Relaxed structures from a DFT study of toluene adsorbed on hydroxylated α-Al2O3(0001), with 15.3 bridging OH per nm²

They can include metastable forms and reference structures, such as a clean host or a free molecule. Learned potentials proposed many of the starting structures, and made any amorphous part.

The free adsorbate (C7H8), relaxed in r2SCAN+rVV10:
15
C7H8
C 2.219 0.025 0.011
C 0.719 0.005 0.02
C -0.012 1.165 0.276
C -1.401 1.155 0.255
C -2.086 -0.021 -0.022
C -1.371 -1.185 -0.275
C 0.018 -1.17 -0.253
H 2.632 -0.939 0.31
H 2.599 0.246 -0.99
H 2.611 0.79 0.683
H 0.517 2.087 0.497
H -1.948 2.067 0.459
H -3.169 -0.031 -0.036
H -1.896 -2.109 -0.487
H 0.569 -2.084 -0.448

A slab (Al49C7H29O84), relaxed in r2SCAN+rVV10 with the first 35 atoms held:
169
Lattice="12.5758 0 0 -6.2879 10.891 0 0 0 28" pbc="T T F"
Al 0.001 0 5
Al 8.085 1.556 5
Al 3.594 3.112 5
Al -0.897 4.668 5
Al 7.187 6.224 5
Al 2.696 7.78 5
Al -1.796 9.335 5
O 11.002 0.59 5.137
O 1.299 1.069 5.137
O 3.871 1.453 5.137
O 6.511 2.146 5.137
O 9.383 2.625 5.137
O -0.621 3.009 5.137
O 2.019 3.702 5.137
O 4.892 4.181 5.137
O 7.464 4.565 5.137
O -2.472 5.258 5.137
O 0.401 5.737 5.137
O 2.972 6.121 5.137
O 5.612 6.814 5.137
O -4.091 7.293 5.137
O -1.519 7.677 5.137
O 1.121 8.369 5.137
O 3.994 8.848 5.137
O 6.565 9.233 5.137
O -3.37 9.925 5.137
O -0.498 10.404 5.137
O 2.074 10.789 5.137
Al 5.391 1.038 6.002
Al 0.899 2.594 6.002
Al 8.984 4.149 6.002
Al 4.492 5.705 6.002
Al 0.001 7.261 6.002
Al -4.49 8.817 6.002
Al 3.594 10.373 6.002
Al 2.694 0.52 6.281
Al 10.781 2.075 6.281
Al 6.289 3.631 6.281
Al 1.797 5.187 6.282
Al -2.694 6.742 6.28
Al 5.39 8.299 6.281
Al 0.899 9.854 6.281
O 4.275 0.067 7.279
O 6.79 0.559 7.277
O 9.6 0.931 7.279
O -0.217 1.623 7.28
O 2.297 2.117 7.277
O 5.109 2.49 7.278
O 7.87 3.175 7.282
O 10.382 3.672 7.278
O 0.614 4.047 7.278
O 3.378 4.733 7.281
O 5.891 5.226 7.277
O 8.698 5.6 7.279
O -1.117 6.291 7.283
O 1.398 6.783 7.279
O 4.208 7.156 7.279
O 6.969 7.844 7.279
O -3.094 8.338 7.279
O -0.286 8.712 7.28
O 2.479 9.399 7.281
O 4.995 9.893 7.28
O -4.776 10.267 7.279
Al 7.186 6.222 8.147
Al -1.798 9.338 8.146
Al 0.002 0.003 8.157
Al 8.09 1.551 8.151
Al 3.594 3.11 8.154
Al -0.897 4.667 8.153
Al 2.696 7.777 8.151
Al 5.389 1.04 8.608
Al 0.896 2.598 8.614
Al 8.982 4.144 8.611
Al 4.486 5.703 8.611
Al -0.007 7.264 8.613
Al -4.493 8.82 8.609
Al 3.598 10.371 8.613
O 8.366 0.117 9.464
O 11.195 0.468 9.47
O 1.111 0.965 9.461
O 3.873 1.686 9.456
O 6.7 2.027 9.468
O 9.204 2.515 9.467
O -0.622 3.238 9.463
O 2.204 3.598 9.466
O 4.708 4.076 9.468
O 7.46 4.778 9.463
O -2.295 5.147 9.469
O 0.208 5.638 9.468
O 2.968 6.345 9.464
O 5.793 6.693 9.469
O 8.288 7.187 9.467
O -1.532 7.906 9.468
O 1.303 8.257 9.469
O 3.809 8.741 9.468
O 6.57 9.442 9.471
O -3.19 9.824 9.467
O -0.678 10.299 9.457
Al 2.698 0.551 10.391
Al 10.797 2.066 10.386
Al 6.29 3.611 10.386
Al 1.793 5.188 10.388
Al -2.708 6.745 10.382
Al 5.394 8.29 10.388
Al 0.903 9.851 10.387
Al 0.01 0.002 10.736
Al 8.076 1.569 10.722
Al 3.576 3.144 10.731
Al -0.93 4.7 10.727
Al 7.149 6.204 10.713
Al 2.674 7.799 10.721
Al -1.81 9.374 10.706
O 4.088 0.004 11.604
O 6.947 0.438 11.611
H 4.835 0.625 11.635
O 9.616 1.09 11.568
O -0.413 1.535 11.618
O 2.429 2.033 11.579
H 0.353 2.133 11.649
O 5.116 2.642 11.563
O 7.67 3.088 11.63
O -2.04 3.553 11.616
O 0.612 4.23 11.571
O 3.171 4.665 11.631
O 6.034 5.08 11.613
O 8.7 5.783 11.57
O -1.346 6.233 11.617
O 1.548 6.673 11.613
O 4.214 7.319 11.571
O -3.008 8.284 11.599
O -0.288 8.875 11.564
O 2.275 9.319 11.63
O 5.168 9.762 11.613
H 3.024 9.939 11.647
O -4.736 10.556 11.636
H 8.426 3.699 11.652
H 3.919 5.285 11.651
H -0.598 6.854 11.652
O 6.742 7.707 11.652
H 7.581 8.183 11.683
H -4.301 9.725 11.854
H 7.347 0.145 12.433
H 2.678 1.664 12.429
H -1.626 3.259 12.431
H 6.442 4.795 12.434
H 1.953 6.379 12.433
H 9.787 1.35 12.473
H 5.281 2.885 12.473
H 0.789 4.477 12.478
H 8.868 6.05 12.476
H 4.373 7.6 12.472
H -2.669 8.032 12.466
H -0.15 9.133 12.475
H 5.556 9.502 12.452
H -5.753 10.337 14.01
H 6.05 8.8 14.477
H 7.396 6.843 14.736
H -0.9 7.124 14.722
C -4.279 7.447 14.744
C -1.872 7.603 14.739
C -4.394 8.839 14.724
C -1.976 8.989 14.722
C 6.841 9.51 14.725
C -3.225 9.598 14.707
H -1.083 9.605 14.707
H -3.295 10.679 14.655
H -2.959 5.75 14.755
C -3.031 6.832 14.751
H 6.612 9.925 15.711

A slab (Al49C7H29O84), relaxed in r2SCAN+rVV10 with the first 35 atoms held:
169
Lattice="12.5758 0 0 -6.2879 10.891 0 0 0 28" pbc="T T F"
Al 0.001 0 5
Al 8.085 1.556 5
Al 3.594 3.112 5
Al -0.897 4.668 5
Al 7.187 6.224 5
Al 2.696 7.78 5
Al -1.796 9.335 5
O 11.002 0.59 5.137
O 1.299 1.069 5.137
O 3.871 1.453 5.137
O 6.511 2.146 5.137
O 9.383 2.625 5.137
O -0.621 3.009 5.137
O 2.019 3.702 5.137
O 4.892 4.181 5.137
O 7.464 4.565 5.137
O -2.472 5.258 5.137
O 0.401 5.737 5.137
O 2.972 6.121 5.137
O 5.612 6.814 5.137
O -4.091 7.293 5.137
O -1.519 7.677 5.137
O 1.121 8.369 5.137
O 3.994 8.848 5.137
O 6.565 9.233 5.137
O -3.37 9.925 5.137
O -0.498 10.404 5.137
O 2.074 10.789 5.137
Al 5.391 1.038 6.002
Al 0.899 2.594 6.002
Al 8.984 4.149 6.002
Al 4.492 5.705 6.002
Al 0.001 7.261 6.002
Al -4.49 8.817 6.002
Al 3.594 10.373 6.002
Al 2.696 0.519 6.281
Al 10.78 2.075 6.281
Al 6.288 3.631 6.281
Al 1.797 5.187 6.281
Al -2.694 6.742 6.281
Al 5.391 8.298 6.281
Al 0.898 9.854 6.281
O 4.275 0.065 7.281
O 6.789 0.559 7.279
O 9.597 0.933 7.28
O -0.218 1.621 7.279
O 2.297 2.114 7.276
O 5.106 2.489 7.279
O 7.868 3.177 7.282
O 10.38 3.671 7.278
O 0.614 4.045 7.277
O 3.378 4.734 7.279
O 5.891 5.227 7.279
O 8.699 5.601 7.28
O -1.115 6.288 7.282
O 1.399 6.782 7.279
O 4.208 7.157 7.279
O 6.97 7.844 7.281
O -3.092 8.338 7.279
O -0.284 8.712 7.279
O 2.478 9.4 7.281
O 4.992 9.894 7.279
O -4.775 10.267 7.278
Al 0.002 -0.001 8.149
Al 3.593 3.11 8.149
Al 8.085 1.555 8.15
Al -0.897 4.665 8.152
Al 7.188 6.222 8.152
Al 2.696 7.777 8.151
Al -1.795 9.334 8.152
Al 5.385 1.038 8.612
Al 0.896 2.594 8.611
Al 8.98 4.151 8.612
Al 4.489 5.705 8.611
Al -0.003 7.261 8.612
Al -4.493 8.817 8.612
Al 3.59 10.372 8.611
O 8.361 0.121 9.466
O 11.182 0.475 9.47
O 1.108 0.961 9.46
O 3.867 1.676 9.461
O 6.693 2.033 9.47
O 9.196 2.521 9.468
O -0.626 3.231 9.46
O 2.206 3.594 9.456
O 4.706 4.076 9.467
O 7.461 4.788 9.466
O -2.289 5.144 9.472
O 0.212 5.631 9.467
O 2.971 6.345 9.463
O 5.796 6.7 9.47
O 8.298 7.187 9.468
O -1.521 7.9 9.465
O 1.304 8.257 9.469
O 3.806 8.743 9.466
O 6.563 9.454 9.464
O -3.189 9.812 9.47
O -0.684 10.3 9.466
Al 2.693 0.518 10.393
Al 10.78 2.073 10.383
Al 6.286 3.628 10.389
Al 1.798 5.184 10.383
Al -2.693 6.741 10.387
Al 5.389 8.295 10.383
Al 0.898 9.852 10.387
Al 12.554 0.016 10.718
Al 8.061 1.575 10.72
Al 3.567 3.129 10.719
Al -0.918 4.688 10.727
Al 7.164 6.243 10.724
Al 2.672 7.798 10.723
Al -1.82 9.358 10.723
O 0.627 4.207 11.55
O 6.942 0.442 11.616
O 9.601 1.105 11.579
O -0.421 1.542 11.622
O 2.426 2.005 11.58
H 0.343 2.145 11.632
O 5.108 2.652 11.566
O 7.662 3.096 11.631
O -2.037 3.552 11.62
H 8.412 3.715 11.649
O 3.169 4.652 11.627
O 6.041 5.109 11.616
H 3.922 5.266 11.65
O 8.706 5.765 11.57
O -1.321 6.21 11.631
O 1.544 6.666 11.605
O 4.214 7.321 11.569
O 6.764 7.765 11.632
O -2.942 8.222 11.614
O -0.278 8.88 11.57
O 2.273 9.32 11.631
O 5.144 9.774 11.613
O -4.774 10.438 11.576
O -2.224 10.876 11.627
H 4.805 0.613 11.658
H -0.564 6.819 11.652
H 7.517 8.381 11.653
H 3.027 9.933 11.656
H 7.357 0.148 12.43
H -1.609 3.256 12.428
H 6.449 4.814 12.433
H 1.925 6.367 12.434
H -2.532 7.93 12.432
H 5.566 9.468 12.419
H 9.732 1.427 12.47
H 2.737 1.774 12.461
H 5.252 2.909 12.476
H 0.853 4.334 12.47
H 8.874 6.031 12.474
H 4.377 7.592 12.472
H -0.112 9.15 12.472
H -4.606 10.745 12.47
H 11.794 0.377 13.801
C 12.368 0.209 14.718
C 2.278 0.662 14.729
H 4.37 1.142 14.697
C 3.362 1.539 14.738
H 6.397 10.055 14.746
H -3.83 10.483 14.694
C 0.968 1.138 14.755
C 0.769 2.522 14.793
H -0.245 2.91 14.814
C 3.148 2.91 14.777
C 1.844 3.398 14.806
H 3.983 3.6 14.773
H 1.67 4.468 14.841
H 11.702 0.383 15.566

A slab (Al49C7H29O84), relaxed in r2SCAN+rVV10 with the first 35 atoms held:
169
Lattice="12.5758 0 0 -6.2879 10.891 0 0 0 28" pbc="T T F"
Al 0.001 0 5
Al 8.085 1.556 5
Al 3.594 3.112 5
Al -0.897 4.668 5
Al 7.187 6.224 5
Al 2.696 7.78 5
Al -1.796 9.335 5
O 11.002 0.59 5.137
O 1.299 1.069 5.137
O 3.871 1.453 5.137
O 6.511 2.146 5.137
O 9.383 2.625 5.137
O -0.621 3.009 5.137
O 2.019 3.702 5.137
O 4.892 4.181 5.137
O 7.464 4.565 5.137
O -2.472 5.258 5.137
O 0.401 5.737 5.137
O 2.972 6.121 5.137
O 5.612 6.814 5.137
O -4.091 7.293 5.137
O -1.519 7.677 5.137
O 1.121 8.369 5.137
O 3.994 8.848 5.137
O 6.565 9.233 5.137
O -3.37 9.925 5.137
O -0.498 10.404 5.137
O 2.074 10.789 5.137
Al 5.391 1.038 6.002
Al 0.899 2.594 6.002
Al 8.984 4.149 6.002
Al 4.492 5.705 6.002
Al 0.001 7.261 6.002
Al -4.49 8.817 6.002
Al 3.594 10.373 6.002
Al 2.695 0.519 6.28
Al 10.78 2.075 6.281
Al 6.289 3.631 6.281
Al 1.797 5.187 6.281
Al -2.694 6.743 6.281
Al 5.39 8.299 6.281
Al 0.899 9.854 6.281
O 4.277 0.067 7.279
O 6.789 0.56 7.279
O 9.598 0.933 7.28
O -0.217 1.621 7.281
O 2.297 2.115 7.279
O 5.107 2.49 7.279
O 7.868 3.177 7.282
O 10.382 3.671 7.279
O 0.614 4.045 7.279
O 3.377 4.733 7.281
O 5.89 5.227 7.279
O 8.699 5.6 7.279
O -1.115 6.288 7.28
O 1.399 6.783 7.279
O 4.207 7.156 7.279
O 6.969 7.845 7.279
O -3.093 8.338 7.276
O -0.283 8.713 7.279
O 2.478 9.401 7.281
O 4.991 9.895 7.279
O -4.776 10.268 7.277
Al -1.797 9.334 8.149
Al 8.086 1.555 8.152
Al 3.594 3.11 8.151
Al -0.898 4.667 8.152
Al 7.188 6.223 8.15
Al 2.695 7.778 8.151
Al -6.287 10.889 8.152
Al 5.388 1.038 8.61
Al 0.895 2.594 8.611
Al 8.98 4.151 8.612
Al 4.488 5.705 8.611
Al -0.004 7.262 8.612
Al -4.494 8.818 8.611
Al 3.59 10.374 8.612
O 8.36 0.121 9.466
O 11.185 0.477 9.471
O 1.11 0.964 9.466
O 3.869 1.678 9.463
O 6.693 2.033 9.471
O 9.196 2.52 9.468
O -0.623 3.233 9.464
O 2.202 3.59 9.468
O 4.705 4.076 9.468
O 7.462 4.787 9.466
O -2.291 5.146 9.47
O 0.214 5.633 9.466
O 2.97 6.344 9.465
O 5.794 6.699 9.468
O 8.295 7.186 9.461
O -1.523 7.9 9.46
O 1.304 8.257 9.47
O 3.806 8.744 9.467
O 6.561 9.456 9.46
O -3.184 9.818 9.456
O -0.683 10.301 9.466
Al 2.694 0.517 10.38
Al 10.781 2.074 10.387
Al 6.289 3.628 10.386
Al 1.796 5.186 10.386
Al -2.697 6.743 10.393
Al 5.391 8.297 10.383
Al 0.898 9.852 10.388
Al 12.555 0.02 10.727
Al 8.063 1.576 10.724
Al 3.57 3.132 10.723
Al -0.922 4.692 10.723
Al 7.163 6.242 10.72
Al 2.672 7.799 10.723
Al -1.82 9.353 10.716
O -4.762 10.432 11.55
O 6.941 0.442 11.617
H 4.819 0.612 11.621
O 9.604 1.099 11.57
O -0.423 1.542 11.631
O 2.441 2 11.604
O 5.111 2.652 11.572
O 7.662 3.098 11.632
O -2.044 3.554 11.613
O 0.62 4.213 11.569
O 3.171 4.653 11.631
O 6.041 5.108 11.615
H 3.925 5.267 11.65
O 8.699 5.775 11.579
O -1.325 6.21 11.627
O 1.552 6.666 11.617
O 4.214 7.323 11.569
O 6.761 7.765 11.625
O -2.958 8.232 11.583
H 7.524 8.369 11.64
O -0.28 8.877 11.564
O 2.272 9.32 11.633
O 5.146 9.776 11.617
O -2.218 10.882 11.621
H 0.335 2.151 11.651
H 8.415 3.714 11.655
H -0.583 6.837 11.656
H 3.025 9.935 11.652
H 7.35 0.144 12.433
H 2.821 1.702 12.433
H -1.635 3.263 12.432
H 6.462 4.814 12.427
H 1.968 6.37 12.43
H 5.564 9.476 12.428
H 9.771 1.365 12.474
H 5.272 2.933 12.472
H 0.785 4.485 12.471
H 8.851 6.1 12.469
H 4.378 7.596 12.471
H -2.638 7.992 12.458
H -0.124 9.125 12.475
H -4.541 10.566 12.471
H -1.058 10.849 13.852
H -2.729 5.896 14.667
H 7.493 6.704 14.703
C -2.946 6.957 14.71
C -4.259 7.407 14.731
H -0.87 7.508 14.685
C -1.892 7.871 14.723
C -4.512 8.775 14.772
H 7.041 9.135 14.786
C -2.133 9.242 14.766
C -3.461 9.679 14.793
H -0.038 9.738 14.794
C -1.009 10.235 14.757
H -3.665 10.746 14.83
H 5.218 0.018 15.614

A slab (Al49C7H29O84), relaxed in r2SCAN+rVV10 with the first 35 atoms held:
169
Lattice="12.5758 0 0 -6.2879 10.891 0 0 0 28" pbc="T T F"
Al 0.001 0 5
Al 8.085 1.556 5
Al 3.594 3.112 5
Al -0.897 4.668 5
Al 7.187 6.224 5
Al 2.696 7.78 5
Al -1.796 9.335 5
O 11.002 0.59 5.137
O 1.299 1.069 5.137
O 3.871 1.453 5.137
O 6.511 2.146 5.137
O 9.383 2.625 5.137
O -0.621 3.009 5.137
O 2.019 3.702 5.137
O 4.892 4.181 5.137
O 7.464 4.565 5.137
O -2.472 5.258 5.137
O 0.401 5.737 5.137
O 2.972 6.121 5.137
O 5.612 6.814 5.137
O -4.091 7.293 5.137
O -1.519 7.677 5.137
O 1.121 8.369 5.137
O 3.994 8.848 5.137
O 6.565 9.233 5.137
O -3.37 9.925 5.137
O -0.498 10.404 5.137
O 2.074 10.789 5.137
Al 5.391 1.038 6.002
Al 0.899 2.594 6.002
Al 8.984 4.149 6.002
Al 4.492 5.705 6.002
Al 0.001 7.261 6.002
Al -4.49 8.817 6.002
Al 3.594 10.373 6.002
Al 2.696 0.519 6.281
Al 10.78 2.075 6.281
Al 6.289 3.631 6.281
Al 1.797 5.187 6.281
Al -2.694 6.743 6.28
Al 5.391 8.299 6.281
Al 0.899 9.854 6.281
O 4.276 0.066 7.28
O 6.789 0.559 7.278
O 9.597 0.933 7.279
O -0.217 1.622 7.28
O 2.298 2.115 7.278
O 5.107 2.489 7.28
O 7.868 3.177 7.281
O 10.382 3.671 7.278
O 0.615 4.045 7.279
O 3.377 4.733 7.282
O 5.89 5.226 7.278
O 8.7 5.6 7.279
O -1.114 6.289 7.28
O 1.4 6.782 7.279
O 4.208 7.156 7.28
O 6.97 7.844 7.28
O -3.092 8.337 7.277
O -0.283 8.712 7.279
O 2.478 9.4 7.281
O 4.991 9.895 7.277
O -4.775 10.267 7.278
Al 7.187 6.222 8.149
Al -1.796 9.334 8.15
Al 8.086 1.554 8.15
Al 3.594 3.11 8.153
Al -0.896 4.666 8.15
Al 2.697 7.778 8.151
Al -6.287 10.889 8.151
Al 5.386 1.038 8.612
Al 0.896 2.593 8.612
Al 8.981 4.15 8.611
Al 4.489 5.705 8.612
Al -0.002 7.262 8.611
Al -4.495 8.818 8.611
Al 3.592 10.373 8.611
O 8.361 0.121 9.464
O 11.184 0.478 9.468
O 1.11 0.963 9.462
O 3.868 1.676 9.464
O 6.694 2.033 9.469
O 9.197 2.521 9.467
O -0.622 3.234 9.464
O 2.202 3.59 9.47
O 4.705 4.076 9.469
O 7.461 4.787 9.463
O -2.287 5.145 9.467
O 0.214 5.633 9.468
O 2.971 6.344 9.466
O 5.795 6.699 9.47
O 8.298 7.186 9.464
O -1.52 7.899 9.464
O 1.305 8.257 9.469
O 3.807 8.744 9.467
O 6.56 9.453 9.458
O -3.184 9.812 9.462
O -0.682 10.299 9.465
Al 2.692 0.514 10.389
Al 10.782 2.073 10.385
Al 6.288 3.628 10.385
Al 1.798 5.184 10.387
Al -2.693 6.742 10.384
Al 5.391 8.298 10.388
Al 0.9 9.852 10.385
Al 12.556 0.019 10.724
Al 8.062 1.575 10.721
Al 3.569 3.127 10.727
Al -0.921 4.689 10.721
Al 7.166 6.242 10.719
Al 2.674 7.799 10.722
Al -1.819 9.357 10.72
O -4.765 10.43 11.55
O 6.941 0.441 11.613
H 4.821 0.605 11.645
O 9.603 1.1 11.571
O -0.424 1.543 11.627
O 2.437 1.998 11.603
O 5.113 2.654 11.57
O 7.663 3.097 11.63
O -2.043 3.555 11.613
H 8.417 3.711 11.645
O 0.619 4.215 11.573
O 3.171 4.651 11.633
O 6.046 5.11 11.618
O 8.709 5.762 11.561
O -1.323 6.209 11.632
O 1.551 6.666 11.614
O 4.214 7.323 11.574
O 6.766 7.763 11.625
O -2.948 8.223 11.602
H 7.511 8.388 11.645
O -0.278 8.877 11.569
O 2.274 9.321 11.63
O 5.145 9.776 11.612
H 3.028 9.935 11.649
O -2.217 10.877 11.624
H 0.337 2.148 11.651
H 3.924 5.265 11.654
H -0.572 6.827 11.653
H 7.35 0.151 12.431
H 2.784 1.693 12.445
H -1.629 3.262 12.429
H 6.461 4.804 12.428
H 1.961 6.378 12.433
H -2.57 7.946 12.439
H 5.557 9.521 12.443
H 9.763 1.382 12.471
H 5.276 2.92 12.474
H 0.779 4.5 12.472
H 8.895 6.004 12.468
H 4.374 7.62 12.469
H -0.112 9.149 12.471
H -4.595 10.633 12.472
H 7.463 6.942 13.873
C 2.557 0.165 14.743
H 11.753 0.35 14.701
C 1.291 0.738 14.731
H 3.441 0.792 14.73
H 1.176 1.814 14.698
H -3.522 7.036 14.67
C 8.008 7.343 14.733
H -2.594 9.237 14.736
C -3.589 9.671 14.749
C -6.12 10.805 14.734
C -4.702 8.835 14.753
H 5.727 8.786 14.755
C 6.606 9.426 14.75
H 7.585 6.894 15.636

The free adsorbate (C7H8), relaxed in r2SCAN+rVV10:
15
C7H8
C -1.991 0.981 -0.001
C -0.646 0.315 -0.016
C 0.525 1.073 -0.045
C 1.772 0.463 -0.03
C 1.871 -0.922 0.013
C 0.714 -1.69 0.038
C -0.532 -1.074 0.022
H -2.773 0.307 -0.347
H -2.256 1.299 1.011
H -2 1.871 -0.631
H 0.455 2.156 -0.082
H 2.669 1.071 -0.055
H 2.844 -1.4 0.021
H 0.78 -2.771 0.065
H -1.432 -1.68 0.038
